Relaxed point defects in Co4Ni3 (P63/m)

Each is one defect in a periodic cell, named by the atoms that it adds and removes. Nearby atoms may have rearranged, and its site needn't be the most stable one. Unless it was free, the lattice is the bulk crystal's, which may come from another functional.

One interstitial H atom (Co24HNi18, net moment 56.2 μB), relaxed in r2SCAN with the lattice free:
43
Lattice="6.5652 0 3.9943 3.2826 5.6857 7.9887 3.2826 -5.6857 7.9887" pbc="T T T"
Co 3.748 -0.547 2.996
Ni 1.4 0.27 2.989
Co 3.289 -1.897 4.987
Ni 5.176 -0.281 4.99
Co 2.828 0.536 4.983
Co 2.342 2.953 4.993
Co 4.231 -2.975 6.99
Ni 6.112 -1.351 6.983
Co 3.749 -0.546 6.986
Ni 5.635 1.065 6.983
Co 3.292 1.891 6.986
Co 5.169 3.507 6.99
Ni 3.747 -4.345 8.984
Co 7.964 -3.508 8.987
Co 5.629 -2.72 8.977
Ni 7.509 -1.074 8.972
Ni 5.176 -0.283 8.972
Ni 7.028 1.341 8.972
Co 4.691 2.169 8.977
Co 6.567 3.784 8.981
Ni 4.224 4.61 8.984
Ni 8.916 -4.622 10.989
Co 6.57 -3.799 10.98
Co 8.46 -2.188 10.975
Ni 6.104 -1.381 10.958
Ni 7.996 0.278 10.958
Ni 5.613 1.088 10.958
Co 7.517 2.723 10.975
Co 5.167 3.508 10.98
Ni 9.397 4.334 10.989
H 6.571 -0.005 11.978
Co 7.974 -3.518 12.976
Co 9.856 -1.903 12.976
Ni 7.529 -1.098 12.998
Co 9.406 0.54 12.981
Ni 7.038 1.371 12.998
Co 8.911 2.967 12.976
Co 10.796 -2.977 14.974
Co 10.301 -0.55 14.969
Ni 7.965 0.272 14.984
Co 9.851 1.893 14.975
Ni 11.711 -0.289 16.992
Co 9.392 0.536 16.97

One interstitial B atom (BCo48Ni36, net moment 111.4 μB), relaxed in r2SCAN with the lattice free:
85
Lattice="6.569 0 8.0143 -3.2845 5.689 8.0143 -3.2845 -5.689 8.0143" pbc="T T T"
Ni -0.461 -1.364 2.986
Ni 1.397 0.265 2.986
Ni -0.943 1.059 2.986
Co -0.951 -2.753 4.958
Ni 0.936 -1.086 4.967
Ni -1.4 -0.29 4.967
Co 2.845 0.535 4.958
Ni 0.457 1.335 4.967
Co -1.901 2.178 4.958
Ni -0.491 -1.456 6.917
Ni 1.492 0.284 6.917
Ni -1.007 1.131 6.917
Co -2.355 -3.001 7.01
Co 1.891 -2.203 7.012
Co -2.845 -0.558 7.012
Co 3.761 -0.557 7.01
Co 0.947 2.72 7.012
Co -1.413 3.518 7.01
B -0.002 -0.014 8.012
Ni -2.829 -4.355 9.013
Co -0.952 -2.748 9.013
Co -3.305 -1.919 9.017
Co 3.299 -1.921 9.017
Ni 5.171 -0.291 9.013
Co 2.84 0.531 9.013
Co -1.895 2.176 9.013
Co -0.001 3.799 9.017
Ni -2.349 4.605 9.013
Ni 1.003 -1.158 9.108
Ni -1.496 -0.311 9.108
Ni 0.487 1.429 9.108
Co 0.003 -3.796 11.009
Co -2.343 -2.981 11.013
Co 3.739 -0.557 11.013
Co -3.28 1.873 11.009
Co 3.271 1.882 11.009
Co -1.402 3.498 11.013
Co 1.896 -2.205 11.067
Ni -0.462 -1.362 11.058
Co -2.849 -0.562 11.067
Ni 1.396 0.263 11.058
Ni -0.94 1.059 11.058
Co 0.946 2.726 11.067
Co 1.405 -3.533 13.029
Co -0.946 -2.735 13.026
Co -3.292 -1.92 13.03
Co 3.294 -1.909 13.03
Ni 0.938 -1.086 13.039
Ni -1.401 -0.292 13.039
Co -3.753 0.527 13.029
Co 2.826 0.53 13.026
Ni 0.456 1.337 13.039
Co -1.887 2.164 13.026
Co 2.342 2.965 13.029
Co -0.009 3.789 13.03
Ni 2.348 -4.635 15.026
Co 0.016 -3.797 15.022
Co 1.882 -2.188 15.025
Ni -0.46 -1.361 15.026
Co -2.827 -0.558 15.025
Ni -5.18 0.262 15.026
Ni 1.393 0.264 15.026
Ni -0.94 1.056 15.026
Co -3.288 1.863 15.022
Co 3.265 1.894 15.022
Co 0.939 2.705 15.025
Ni 2.825 4.333 15.026
Co 1.399 -3.528 17.028
Co -0.934 -2.715 17.029
Ni 0.932 -1.081 17.027
Ni -1.394 -0.289 17.027
Co -3.746 0.531 17.028
Co 2.803 0.53 17.029
Ni 0.455 1.329 17.027
Co -1.876 2.144 17.029
Co 2.341 2.957 17.028
Co 1.875 -2.184 19.024
Ni -0.456 -1.358 19.032
Co -2.82 -0.554 19.024
Ni 1.39 0.266 19.032
Ni -0.94 1.052 19.032
Co 0.938 2.697 19.024
Ni 0.936 -1.079 21.036
Ni -1.394 -0.293 21.036
Ni 0.452 1.331 21.036

One interstitial N atom (Co48NNi36, net moment 112.7 μB), relaxed in r2SCAN with the lattice free:
85
Lattice="6.5783 0.0013 8.0072 -3.2818 5.685 8.0021 -3.2855 -5.6889 8.0033" pbc="T T T"
Ni -0.45 -1.345 2.992
Ni 1.415 0.251 3.028
Ni -0.935 1.07 3.019
Co -0.923 -2.72 4.97
Ni 0.942 -1.08 5.007
Ni -1.39 -0.283 4.999
Co 2.832 0.535 5.005
Ni 0.468 1.343 5.007
Co -1.883 2.168 5.006
Co -2.248 -2.943 6.945
Co 1.882 -2.183 7
Ni -0.443 -1.344 6.996
Co 3.743 -0.562 6.998
Co -2.81 -0.503 6.982
Ni 1.4 0.269 7.001
Ni -0.928 1.072 7
Co 0.944 2.716 7.003
Co -1.404 3.508 7.003
Co -0.886 -2.704 9.019
Co 3.286 -1.898 8.999
Co -3.259 -1.839 9.05
Ni 0.947 -1.071 8.999
Ni -1.385 -0.271 9
Ni 5.168 -0.31 9.02
Co 2.822 0.532 9
Ni 0.465 1.346 9.002
Co -1.873 2.172 8.997
Co 0.005 3.788 8.999
Ni -2.339 4.599 9.004
Ni -2.738 -4.389 9.068
Co 0.003 -3.802 10.995
Co -2.323 -2.97 11.042
Co 1.884 -2.179 10.991
Ni -0.455 -1.343 11.001
Co -2.815 -0.532 11.019
Co 3.755 -0.541 11.004
Ni 1.4 0.274 10.998
Ni -0.926 1.07 11.001
Co -3.274 1.892 10.992
Co 3.278 1.885 11.026
Co 0.95 2.712 11.004
Co -1.398 3.504 11.001
Co 1.399 -3.518 12.958
Co -0.94 -2.716 13
Co -3.286 -1.893 13.016
Co 3.297 -1.889 12.982
Ni 0.94 -1.065 12.982
Ni -1.393 -0.274 13.002
Co -3.743 0.54 13.002
Co 2.831 0.539 13.002
Ni 0.467 1.346 13
Co -1.874 2.165 13
Co 2.347 2.968 13.009
Co 0.003 3.783 12.998
Ni 2.292 -4.683 14.94
Co 1.829 -2.121 14.934
Co -0.042 -3.788 14.987
Ni -0.461 -1.34 14.999
Co -2.813 -0.544 15.004
Ni -5.148 0.238 14.981
Ni 1.402 0.278 15.001
Ni -0.925 1.068 15
Co -3.278 1.887 14.999
Co 3.295 1.898 15.008
Co 0.948 2.71 15.004
Ni 2.834 4.328 15
N 2.838 -3.297 16.001
Co -0.956 -2.717 17.012
Ni 0.936 -1.058 17.009
Ni -1.388 -0.281 17.001
Co -3.727 0.522 17.003
Co 2.843 0.542 17.01
Ni 0.474 1.344 17.001
Co -1.864 2.162 17
Co 2.354 2.969 17.001
Co 1.32 -3.515 17.064
Co 1.891 -2.168 19.029
Ni -0.446 -1.359 18.997
Co -2.811 -0.552 19.002
Ni 1.412 0.271 19.003
Ni -0.922 1.059 18.996
Co 0.96 2.712 18.996
Ni 0.937 -1.077 21.007
Ni -1.395 -0.303 20.98
Ni 0.474 1.344 20.982

One interstitial F atom (Co48FNi36, net moment 114.2 μB), relaxed in r2SCAN with the lattice free:
85
Lattice="6.6028 0 8.0003 -3.3014 5.7182 8.0003 -3.3014 -5.7182 8.0003" pbc="T T T"
Ni -0.488 -1.332 2.998
Ni 1.399 0.137 3.003
Ni -0.966 1.057 2.998
Co -0.958 -2.722 5.011
Ni 0.936 -1.109 5.01
Ni -1.405 -0.279 5.006
Co 2.83 0.547 5.003
Ni 0.457 1.328 5.012
Co -1.899 2.154 5.029
Co -2.342 -3.004 6.997
Co 1.897 -2.195 6.987
Ni -0.46 -1.351 6.992
Co -2.831 -0.533 6.997
Co 3.758 -0.549 6.987
Ni 1.405 0.26 6.996
Ni -0.931 1.078 7.007
Co 0.971 2.712 7.021
Co -1.433 3.517 7.021
Co -3.3 -1.91 8.876
Ni -2.853 -4.395 8.987
Co -0.915 -2.728 8.965
Co 3.303 -1.91 8.994
Ni 0.949 -1.087 8.989
Ni -1.371 -0.279 8.987
Ni 5.192 -0.282 8.989
Co 2.835 0.525 8.986
Ni 0.493 1.353 8.989
Co -1.892 2.167 9.003
Co 0.001 3.809 9.014
Ni -2.371 4.611 8.989
Co 0.134 -3.85 11.006
Co -2.023 -3.339 10.981
Co 1.901 -2.179 10.997
Ni -0.434 -1.372 10.998
Co 3.77 -0.561 10.997
Co -2.701 -0.089 10.981
Ni 1.397 0.237 10.999
Ni -0.819 1.136 11.003
Co 3.207 1.805 11.006
Co -3.337 2.034 11.006
Co 0.962 2.733 10.997
Co -1.41 3.515 10.997
F -3.3 -1.91 11.053
Co 1.428 -3.531 13.012
Co -0.917 -2.728 13.029
Co 3.303 -1.91 12.998
Ni 0.943 -1.084 13.007
Ni -1.38 -0.275 13.013
Co 2.835 0.525 13.012
Co -3.782 0.564 13.029
Ni 0.491 1.359 13.01
Co -1.89 2.171 13.003
Co 2.365 2.99 13.003
Co 0.001 3.809 12.982
Co -3.3 -1.91 13.178
Ni 2.366 -4.648 14.992
Co 0 -3.826 14.998
Co 1.876 -2.192 14.998
Ni -0.469 -1.352 15.008
Co -2.835 -0.521 15.022
Ni -5.198 0.263 15.008
Ni 1.399 0.271 14.992
Ni -0.929 1.08 14.996
Co -3.29 1.907 14.998
Co 3.294 1.909 14.998
Co 0.952 2.734 14.987
Ni 2.829 4.368 14.996
Co 1.401 -3.565 16.965
Co -0.931 -2.728 17.003
Ni 0.927 -1.054 16.987
Ni -1.42 -0.256 16.989
Co -3.775 0.551 17.003
Co 2.82 0.565 16.965
Ni 0.466 1.359 16.989
Co -1.873 2.186 16.987
Co 2.344 2.996 16.987
Co 1.426 -2.301 18.981
Ni -0.575 -1.284 19.003
Co -2.849 -0.54 18.997
Ni 1.404 0.304 18.998
Ni -0.905 1.085 18.999
Co 0.935 2.73 18.997
Ni 0.927 -1.064 21.013
Ni -1.423 -0.26 21.011
Ni 0.466 1.352 21.007

One interstitial C atom (CCo48Ni36, net moment 111.9 μB), relaxed in r2SCAN with the lattice free:
85
Lattice="6.5732 0.0014 8.012 -3.2812 5.6818 8.0085 -3.2844 -5.6845 8.0091" pbc="T T T"
Ni -0.449 -1.341 2.992
Ni 1.417 0.251 3.038
Ni -0.936 1.069 3.025
Co -0.919 -2.717 4.965
Ni 0.939 -1.08 5.014
Ni -1.391 -0.283 5.005
Co 2.832 0.536 5.01
Ni 0.467 1.341 5.013
Co -1.882 2.167 5.013
Co -2.254 -2.942 6.942
Co 1.881 -2.18 7.005
Ni -0.446 -1.342 7.004
Co 3.741 -0.56 7.002
Co -2.811 -0.51 6.992
Ni 1.401 0.27 7.006
Ni -0.929 1.071 7.007
Co 0.944 2.713 7.007
Co -1.404 3.508 7.008
Co -0.897 -2.704 9.021
Co 3.284 -1.896 9.005
Ni 0.943 -1.071 9.005
Ni -1.387 -0.271 9.007
Ni 5.165 -0.302 9.021
Co 2.821 0.534 9.006
Ni 0.464 1.344 9.008
Co -1.874 2.171 9.003
Co 0.003 3.787 9.005
Ni -2.339 4.599 9.011
Ni -2.746 -4.382 9.076
Co -3.262 -1.847 9.061
Co 0.001 -3.798 11.002
Co 1.882 -2.176 10.997
Ni -0.458 -1.343 11.007
Co -2.815 -0.528 11.032
Co 3.752 -0.541 11.011
Ni 1.399 0.275 11.004
Ni -0.928 1.07 11.008
Co -3.273 1.89 10.998
Co 3.272 1.886 11.041
Co 0.948 2.711 11.01
Co -1.399 3.504 11.009
Co -2.323 -2.968 11.051
Co 1.397 -3.515 12.966
Co -0.94 -2.715 13.011
Co -3.285 -1.892 13.028
Co 3.294 -1.888 12.988
Ni 0.936 -1.064 12.987
Ni -1.393 -0.275 13.013
Co -3.743 0.541 13.012
Co 2.827 0.536 13.012
Ni 0.465 1.345 13.01
Co -1.874 2.165 13.01
Co 2.343 2.968 13.02
Co 0.002 3.781 13.008
Ni 2.294 -4.672 14.948
Co 1.832 -2.122 14.944
Co -0.035 -3.783 15.002
Ni -0.462 -1.339 15.011
Co -2.816 -0.542 15.015
Ni -5.152 0.246 14.996
Ni 1.399 0.279 15.011
Ni -0.927 1.068 15.011
Co -3.278 1.888 15.008
Co 3.291 1.896 15.018
Co 0.947 2.71 15.015
Ni 2.83 4.33 15.012
C 2.834 -3.295 16.01
Co -0.956 -2.716 17.024
Ni 0.937 -1.061 17.017
Ni -1.389 -0.28 17.013
Co -3.729 0.526 17.015
Co 2.837 0.541 17.02
Ni 0.47 1.343 17.012
Co -1.867 2.162 17.013
Co 2.35 2.97 17.013
Co 1.328 -3.512 17.084
Co 1.886 -2.164 19.045
Ni -0.446 -1.357 19.008
Co -2.813 -0.549 19.013
Ni 1.409 0.271 19.014
Ni -0.925 1.06 19.008
Co 0.957 2.711 19.007
Ni 0.934 -1.074 21.023
Ni -1.398 -0.303 20.987
Ni 0.472 1.344 20.993

One interstitial S atom (Co48Ni36S, net moment 112.2 μB), relaxed in r2SCAN with the lattice free:
85
Lattice="6.5984 -0.0049 8.0554 -3.2833 5.6967 8.0389 -3.2934 -5.7242 8.0542" pbc="T T T"
Ni -0.447 -1.385 2.991
Ni 1.408 0.247 2.985
Ni -0.949 1.055 2.975
Co -1.967 2.242 4.824
Ni -1.399 -0.329 4.943
Ni 0.485 1.327 4.931
Co -0.946 -2.775 4.98
Ni 0.944 -1.106 4.972
Co 2.852 0.535 4.979
Ni -1.127 1.265 6.681
Ni -0.465 -1.51 6.948
Ni 1.535 0.242 6.938
Co -2.355 -3.022 7.042
Co 3.8 -0.569 7.044
Co -1.424 3.571 7.034
Co -2.841 -0.574 7.051
Co 0.958 2.711 7.058
S -0.202 0.22 8.097
Co -3.379 -2.015 9.027
Co 2.918 0.491 9.041
Co -1.821 2.101 9.005
Ni -2.325 4.573 9.042
Ni -2.831 -4.417 9.051
Co -0.94 -2.846 9.059
Co 3.321 -1.946 9.069
Ni 1.012 -1.177 9.145
Ni 5.216 -0.326 9.055
Co 0.042 3.809 9.059
Ni -1.616 -0.542 9.299
Ni 0.734 1.51 9.313
Co -2.353 -2.998 11.046
Co -3.258 1.853 11.035
Co 3.247 1.873 11.004
Co -1.386 3.474 11.039
Co 0.007 -3.839 11.069
Co 1.912 -2.228 11.113
Co 3.771 -0.574 11.063
Ni -0.912 1.017 11.104
Ni -0.428 -1.424 11.163
Co -2.9 -0.584 11.195
Ni 1.437 0.208 11.17
Co 0.957 2.774 11.206
Co 1.414 -3.558 13.091
Co -0.956 -2.766 13.099
Co -3.308 -1.969 13.111
Co 3.31 -1.923 13.097
Ni 0.954 -1.108 13.118
Ni -1.399 -0.314 13.102
Co -3.764 0.521 13.101
Co 2.866 0.535 13.1
Ni 0.473 1.327 13.108
Co -1.874 2.145 13.073
Co 2.36 2.982 13.097
Co -0.01 3.804 13.109
Ni 2.368 -4.667 15.099
Co 0.026 -3.837 15.086
Co 1.895 -2.215 15.081
Ni -0.45 -1.385 15.086
Co -2.821 -0.591 15.09
Ni -5.188 0.246 15.087
Ni 1.42 0.246 15.096
Ni -0.923 1.034 15.093
Co -3.272 1.827 15.08
Co 3.244 1.909 15.103
Co 0.957 2.701 15.097
Co -1.368 3.454 15.089
Ni 2.854 4.346 15.088
Co 1.407 -3.577 17.097
Co -0.856 -2.675 17.088
Ni 0.949 -1.081 17.098
Ni -1.376 -0.293 17.102
Co -3.737 0.48 17.098
Co 2.822 0.496 17.108
Ni 0.479 1.318 17.104
Co -1.865 2.131 17.105
Co 2.398 2.928 17.11
Co 1.892 -2.189 19.08
Ni -0.436 -1.372 19.118
Co -2.806 -0.573 19.111
Ni 1.404 0.265 19.12
Ni -0.924 1.038 19.117
Co 0.972 2.688 19.106
Ni 0.954 -1.08 21.128
Ni -1.382 -0.311 21.128
Ni 0.465 1.325 21.126
